Relaxed structures: Sr2AlNbO6

Biaxial strain was applied to Sr2AlNbO6 in the (111) plane. Positive strain is tensile. The atoms and the rest of the lattice relaxed, so that the only stress is the imposed one.

Sr2AlNbO6 (Fm-3m), relaxed in r2SCAN+rVV10:
{"group": "Fm-3m", "cell": {"a": 7.767}, "sites": [["Al", "4a", 0, 0, 0], ["Nb", "4b", 0, 0, 0.5], ["O", "24e", 0, 0, 0.2453], ["Sr", "8c", 0.25, 0.25, 0.25]]}

Sr2AlNbO6 (Fm-3m), relaxed in HISS:
{"group": "Fm-3m", "cell": {"a": 7.741}, "sites": [["Al", "4a", 0, 0, 0], ["Nb", "4b", 0, 0, 0.5], ["O", "24e", 0, 0, 0.2465], ["Sr", "8c", 0.25, 0.25, 0.25]]}

Sr2AlNbO6 (Fm-3m), +0.75% biaxial strain in the (111) plane, relaxed in HSE06:
{"group": "R-3m", "cell": {"a": 5.535, "c": 13.404}, "sites": [["Al", "3a", 0, 0, 0], ["Nb", "3b", 0, 0, 0.5], ["O", "18h", 0.0045, 0.5023, 0.7488], ["Sr", "6c", 0, 0, 0.2495]]}

Sr2AlNbO6 (Fm-3m), +0.75% biaxial strain in the (111) plane, relaxed in PBEsol:
{"group": "R-3m", "cell": {"a": 5.532, "c": 13.391}, "sites": [["Al", "3a", 0, 0, 0], ["Nb", "3b", 0, 0, 0.5], ["O", "18h", 0.0055, 0.5028, 0.7486], ["Sr", "6c", 0, 0, 0.2495]]}

Sr2AlNbO6 (Fm-3m), +0.75% biaxial strain in the (111) plane, relaxed in r2SCAN:
{"group": "R-3m", "cell": {"a": 5.548, "c": 13.433}, "sites": [["Al", "3a", 0, 0, 0], ["Nb", "3b", 0, 0, 0.5], ["O", "18h", 0.0056, 0.5028, 0.7486], ["Sr", "6c", 0, 0, 0.2496]]}

Sr2AlNbO6 (Fm-3m), +0.75% biaxial strain in the (111) plane, relaxed in r2SCAN+rVV10:
{"group": "R-3m", "cell": {"a": 5.534, "c": 13.398}, "sites": [["Al", "3a", 0, 0, 0], ["Nb", "3b", 0, 0, 0.5], ["O", "18h", 0.0059, 0.5029, 0.7485], ["Sr", "6c", 0, 0, 0.2496]]}

Sr2AlNbO6 (Fm-3m), +0.75% biaxial strain in the (111) plane, relaxed in HISS:
{"group": "R-3m", "cell": {"a": 5.515, "c": 13.353}, "sites": [["Al", "3a", 0, 0, 0], ["Nb", "3b", 0, 0, 0.5], ["O", "18h", 0.0043, 0.5021, 0.7489], ["Sr", "6c", 0, 0, 0.2495]]}

Sr2AlNbO6 (Fm-3m), +1.5% biaxial strain in the (111) plane, relaxed in HSE06:
{"group": "R-3m", "cell": {"a": 5.577, "c": 13.352}, "sites": [["Al", "3a", 0, 0, 0], ["Nb", "3b", 0, 0, 0.5], ["O", "18h", 0.004, 0.502, 0.7489], ["Sr", "6c", 0, 0, 0.2491]]}

Sr2AlNbO6 (Fm-3m), +1.5% biaxial strain in the (111) plane, relaxed in PBEsol:
{"group": "R-3m", "cell": {"a": 5.573, "c": 13.336}, "sites": [["Al", "3a", 0, 0, 0], ["Nb", "3b", 0, 0, 0.5], ["O", "18h", 0.0051, 0.5025, 0.7486], ["Sr", "6c", 0, 0, 0.2491]]}

Sr2AlNbO6 (Fm-3m), +1.5% biaxial strain in the (111) plane, relaxed in r2SCAN:
{"group": "R-3m", "cell": {"a": 5.589, "c": 13.38}, "sites": [["Al", "3a", 0, 0, 0], ["Nb", "3b", 0, 0, 0.5], ["O", "18h", 0.0052, 0.5026, 0.7486], ["Sr", "6c", 0, 0, 0.2492]]}

Sr2AlNbO6 (Fm-3m), +1.5% biaxial strain in the (111) plane, relaxed in r2SCAN+rVV10:
{"group": "R-3m", "cell": {"a": 5.575, "c": 13.345}, "sites": [["Al", "3a", 0, 0, 0], ["Nb", "3b", 0, 0, 0.5], ["O", "18h", 0.0055, 0.5027, 0.7485], ["Sr", "6c", 0, 0, 0.2492]]}

Sr2AlNbO6 (Fm-3m), +1.5% biaxial strain in the (111) plane, relaxed in HISS:
{"group": "R-3m", "cell": {"a": 5.556, "c": 13.302}, "sites": [["Al", "3a", 0, 0, 0], ["Nb", "3b", 0, 0, 0.5], ["O", "18h", 0.0038, 0.5019, 0.7489], ["Sr", "6c", 0, 0, 0.2491]]}

Sr2AlNbO6 (Fm-3m), +2.25% biaxial strain in the (111) plane, relaxed in HSE06:
{"group": "R-3m", "cell": {"a": 5.618, "c": 13.302}, "sites": [["Al", "3a", 0, 0, 0], ["Nb", "3b", 0, 0, 0.5], ["O", "18h", 0.0036, 0.5018, 0.7489], ["Sr", "6c", 0, 0, 0.2488]]}

Sr2AlNbO6 (Fm-3m), +2.25% biaxial strain in the (111) plane, relaxed in PBEsol:
{"group": "R-3m", "cell": {"a": 5.614, "c": 13.282}, "sites": [["Al", "3a", 0, 0, 0], ["Nb", "3b", 0, 0, 0.5], ["O", "18h", 0.0047, 0.5023, 0.7487], ["Sr", "6c", 0, 0, 0.2487]]}

Sr2AlNbO6 (Fm-3m), +2.25% biaxial strain in the (111) plane, relaxed in r2SCAN:
{"group": "R-3m", "cell": {"a": 5.63, "c": 13.33}, "sites": [["Al", "3a", 0, 0, 0], ["Nb", "3b", 0, 0, 0.5], ["O", "18h", 0.0048, 0.5024, 0.7487], ["Sr", "6c", 0, 0, 0.2488]]}

Sr2AlNbO6 (Fm-3m), +2.25% biaxial strain in the (111) plane, relaxed in r2SCAN+rVV10:
{"group": "R-3m", "cell": {"a": 5.616, "c": 13.294}, "sites": [["Al", "3a", 0, 0, 0], ["Nb", "3b", 0, 0, 0.5], ["O", "18h", 0.0051, 0.5025, 0.7486], ["Sr", "6c", 0, 0, 0.2488]]}

Sr2AlNbO6 (Fm-3m), +2.25% biaxial strain in the (111) plane, relaxed in HISS:
{"group": "R-3m", "cell": {"a": 5.597, "c": 13.252}, "sites": [["Al", "3a", 0, 0, 0], ["Nb", "3b", 0, 0, 0.5], ["O", "18h", 0.0033, 0.5017, 0.749], ["Sr", "6c", 0, 0, 0.2487]]}

Sr2AlNbO6 (Fm-3m), +2.25% biaxial strain in the (111) plane, other dimensions held, relaxed in HSE06:
{"group": "R-3m", "cell": {"a": 5.618, "c": 13.458}, "sites": [["Al", "3a", 0, 0, 0], ["Nb", "3b", 0, 0, 0.5], ["O", "18h", 0.0033, 0.5016, 0.7491], ["Sr", "6c", 0, 0, 0.2492]]}

Sr2AlNbO6 (Fm-3m), +2.25% biaxial strain in the (111) plane, other dimensions held, relaxed in PBEsol:
{"group": "R-3m", "cell": {"a": 5.614, "c": 13.45}, "sites": [["Al", "3a", 0, 0, 0], ["Nb", "3b", 0, 0, 0.5], ["O", "18h", 0.0043, 0.5022, 0.7488], ["Sr", "6c", 0, 0, 0.2492]]}

Sr2AlNbO6 (Fm-3m), +2.25% biaxial strain in the (111) plane, other dimensions held, relaxed in r2SCAN:
{"group": "R-3m", "cell": {"a": 5.63, "c": 13.488}, "sites": [["Al", "3a", 0, 0, 0], ["Nb", "3b", 0, 0, 0.5], ["O", "18h", 0.0045, 0.5022, 0.7488], ["Sr", "6c", 0, 0, 0.2492]]}

Sr2AlNbO6 (Fm-3m), +2.25% biaxial strain in the (111) plane, other dimensions held, relaxed in r2SCAN+rVV10:
{"group": "R-3m", "cell": {"a": 5.616, "c": 13.454}, "sites": [["Al", "3a", 0, 0, 0], ["Nb", "3b", 0, 0, 0.5], ["O", "18h", 0.0048, 0.5024, 0.7487], ["Sr", "6c", 0, 0, 0.2492]]}

Sr2AlNbO6 (Fm-3m), +2.25% biaxial strain in the (111) plane, other dimensions held, relaxed in HISS:
{"group": "R-3m", "cell": {"a": 5.597, "c": 13.408}, "sites": [["Al", "3a", 0, 0, 0], ["Nb", "3b", 0, 0, 0.5], ["O", "18h", 0.003, 0.5015, 0.7491], ["Sr", "6c", 0, 0, 0.2491]]}
